Relaxed structures: Si0.40625Ge0.59375/Si0.90625Ge0.09375 on Si0.5Ge0.5(001)

Each layer is strained to the substrate's lattice, and an alloy is one quasirandom cell.

A superlattice of the two layers (Ge32Si64), relaxed in r2SCAN:
96
Lattice="7.8362 0 0 0 7.8362 0 0 0 32.8259" pbc="T T T"
Si 3.923 3.914 0.646
Si 3.901 0.004 0.664
Ge 7.829 3.921 0.658
Si 0.017 7.833 0.674
Ge 5.874 0.019 2.048
Ge 1.989 3.922 2.046
Si 1.962 7.834 2.012
Ge 5.844 3.897 2.074
Ge 1.963 1.922 3.431
Ge 1.991 5.916 3.447
Si 5.873 1.952 3.456
Ge 5.847 5.883 3.491
Ge 3.941 1.945 4.849
Ge 7.812 1.949 4.851
Ge 0.016 5.886 4.875
Si 3.904 5.89 4.873
Ge 7.833 0.004 6.323
Ge 0.029 3.913 6.292
Ge 3.89 3.94 6.252
Ge 3.92 7.812 6.284
Si 1.976 0.025 7.677
Si 1.973 3.892 7.681
Ge 5.864 3.949 7.688
Si 5.859 7.808 7.683
Si 1.995 1.954 9.032
Ge 1.989 5.88 9.036
Ge 5.842 1.925 9.06
Si 5.846 5.911 9.066
Ge 0.036 1.925 10.422
Si 3.885 1.951 10.443
Si 3.937 5.887 10.448
Ge 7.814 5.913 10.429
Si 0.027 0.001 11.843
Si 3.892 0.004 11.794
Si 3.921 3.915 11.764
Ge 7.832 3.918 11.816
Ge 5.865 0.028 13.183
Ge 2 3.93 13.184
Ge 5.834 3.89 13.206
Si 1.973 7.827 13.171
Ge 1.97 1.93 14.57
Si 5.865 1.953 14.598
Ge 2 5.909 14.604
Ge 5.839 5.883 14.616
Ge 3.94 1.949 16.006
Ge 7.813 1.956 15.987
Ge 0.003 5.881 16.01
Si 3.918 5.887 16.03
Si 7.829 0.004 17.385
Si 0 3.914 17.379
Si 3.918 3.935 17.366
Si 3.925 7.818 17.382
Si 1.961 0.004 18.7
Si 1.963 3.914 18.704
Si 5.873 3.921 18.709
Si 5.875 7.832 18.723
Si 1.961 1.954 20.044
Si 1.959 5.881 20.032
Si 5.875 1.962 20.051
Si 5.877 5.874 20.058
Si 0.004 1.956 21.38
Si 3.914 1.955 21.391
Si 0.011 5.879 21.381
Si 3.907 5.88 21.382
Si 0.005 0.001 22.724
Si 0.03 3.916 22.704
Si 3.888 3.922 22.713
Si 3.913 7.831 22.733
Si 1.955 0.003 24.078
Si 1.955 3.915 24.077
Ge 5.882 3.941 24.054
Si 5.882 7.815 24.056
Si 1.958 1.959 25.428
Si 1.934 5.877 25.406
Si 5.902 5.902 25.427
Ge 5.878 1.933 25.45
Si 0.029 1.956 26.8
Si 3.888 1.957 26.799
Si 0.005 5.881 26.777
Ge 3.914 5.88 26.776
Si 3.908 0.021 28.145
Si 0.003 3.922 28.124
Si 3.915 3.898 28.146
Si 0.011 7.833 28.128
Si 5.878 0.005 29.457
Si 1.955 3.92 29.475
Si 5.881 3.913 29.472
Si 1.958 7.834 29.479
Si 1.954 1.957 30.808
Si 5.882 1.95 30.809
Si 1.962 5.879 30.816
Si 5.874 5.886 30.798
Si 0.002 1.933 32.142
Si 3.916 1.955 32.142
Si 7.831 5.903 32.133
Si 3.923 5.881 32.151
